Relaxed structures: CoS2O6F2

One point defect at a time was put into CoS2O6F2: F vacancy; S interstitial. The perfect cell has 33 atoms. Its lattice was held, and the atoms relaxed.

CoS2O6F2 (P-3), spin-polarized, relaxed in rVV10:
{"group": "P-3", "cell": {"a": 5.0, "c": 6.733}, "sites": [["Co", "1a", 0, 0, 0], ["F", "2d", "1/3", "2/3", 0.5312], ["O", "6g", 0.0631, 0.6959, 0.8186], ["S", "2d", "1/3", "2/3", 0.7684]]}

A neutral F vacancy in CoS2O6F2 (P-3), 33-atom cell, spin-polarized, relaxed in r2SCAN+rVV10:
{"group": "R3", "cell": {"a": 8.559, "c": 19.976}, "sites": [["Co", "9b", 0.0005, 0.669, 0.3344], ["F", "3a", 0, 0, 0.1548], ["F", "3a", 0, 0, 0.8226], ["F", "9b", 0.0008, 0.3285, 0.5117], ["O", "9b", 0.0777, 0.5218, 0.9398], ["O", "9b", 0.0789, 0.5222, 0.6054], ["O", "9b", 0.0792, 0.5235, 0.2741], ["O", "9b", 0.1892, 0.1098, 0.0599], ["O", "9b", 0.1892, 0.1099, 0.7278], ["O", "9b", 0.1919, 0.1051, 0.3903], ["S", "3a", 0, 0, 0.0769], ["S", "3a", 0, 0, 0.4122], ["S", "3a", 0, 0, 0.7447], ["S", "9b", 0.0007, 0.3349, 0.2563]]}

A neutral F vacancy in CoS2O6F2 (P-3), 33-atom cell, spin-polarized, relaxed in rVV10:
{"group": "R3", "cell": {"a": 8.66, "c": 20.2}, "sites": [["Co", "9b", 0.0039, 0.6679, 0.334], ["F", "3a", 0, 0, 0.1555], ["F", "3a", 0, 0, 0.4892], ["F", "9b", 0.0017, 0.3305, 0.8438], ["O", "9b", 0.0791, 0.5219, 0.2728], ["O", "9b", 0.0794, 0.5247, 0.6067], ["O", "9b", 0.0808, 0.5234, 0.9391], ["O", "9b", 0.1899, 0.1098, 0.3933], ["O", "9b", 0.19, 0.1075, 0.0596], ["O", "9b", 0.1921, 0.1192, 0.7269], ["S", "3a", 0, 0, 0.0763], ["S", "3a", 0, 0, 0.4101], ["S", "3a", 0, 0, 0.7485], ["S", "9b", 0.0002, 0.335, 0.5896]]}

A neutral S interstitial in CoS2O6F2 (P-3), 33-atom cell, spin-polarized, relaxed in r2SCAN+rVV10:
34
Lattice="-2.4709 -4.2797 6.6585 4.9418 0 6.6585 -2.4709 4.2797 6.6585" pbc="T T T"
O -1.505 -2.984 5.404
O -1.684 0.274 5.355
O 0.521 -1.557 5.468
O 3.266 0.167 5.542
O 1.093 1.25 5.505
O -1.952 2.674 5.543
Co -0.046 0.003 6.655
Co 4.896 -0.027 6.729
O -1.168 -1.397 7.571
O -0.647 1.563 7.847
O 1.586 -0.309 7.897
S -2.55 -1.435 8.032
S 2.399 -1.463 8.222
S -0.047 2.832 8.208
F 2.372 -1.487 9.779
F -0.011 2.784 9.762
F -0.93 -0.641 10.019
S -2.357 -1.407 10.061
F -2.496 1.48 10.237
F 2.483 1.553 10.185
F 0.052 -3.063 10.259
S 2.422 1.422 11.75
S 0.026 -2.952 11.812
S -2.566 1.458 11.794
O 1.008 1.258 12.006
O 0.607 -1.658 12.084
O -1.784 0.307 12.207
Co -0.065 -0.017 13.245
O 1.624 -0.256 14.288
O 1.704 -2.697 14.42
O -1.127 -1.304 14.496
O -0.647 1.542 14.506
O -3.345 -0.29 14.585
O 1.338 2.952 14.574

A neutral S interstitial in CoS2O6F2 (P-3), 33-atom cell, spin-polarized, relaxed in rVV10:
34
Lattice="-2.5 -4.3302 6.7335 5.0001 0 6.7335 -2.5 4.3302 6.7335" pbc="T T T"
O -1.705 0.274 5.412
O -1.524 -3.015 5.463
O 0.535 -1.566 5.528
O 3.303 0.155 5.601
O 1.098 1.258 5.555
O -1.966 2.713 5.593
Co -0.043 0.003 6.737
Co 4.949 -0.033 6.808
O -1.185 -1.409 7.655
O -0.665 1.578 7.936
O 1.607 -0.305 7.998
S -2.586 -1.455 8.128
S 2.428 -1.481 8.323
S -0.051 2.864 8.3
F 2.402 -1.503 9.92
F -0.012 2.812 9.893
F -0.923 -0.643 10.129
S -2.387 -1.41 10.191
F 0.055 -3.113 10.349
F -2.526 1.511 10.331
F 2.528 1.576 10.269
S 0.026 -2.995 11.942
S 2.452 1.44 11.877
S -2.595 1.483 11.927
O 1.016 1.281 12.126
O 0.616 -1.684 12.215
O -1.801 0.312 12.342
Co -0.066 -0.012 13.395
O 1.625 -0.261 14.456
O 1.726 -2.742 14.59
O -1.139 -1.326 14.659
O -0.662 1.558 14.682
O 1.359 2.979 14.749
O -3.388 -0.289 14.753
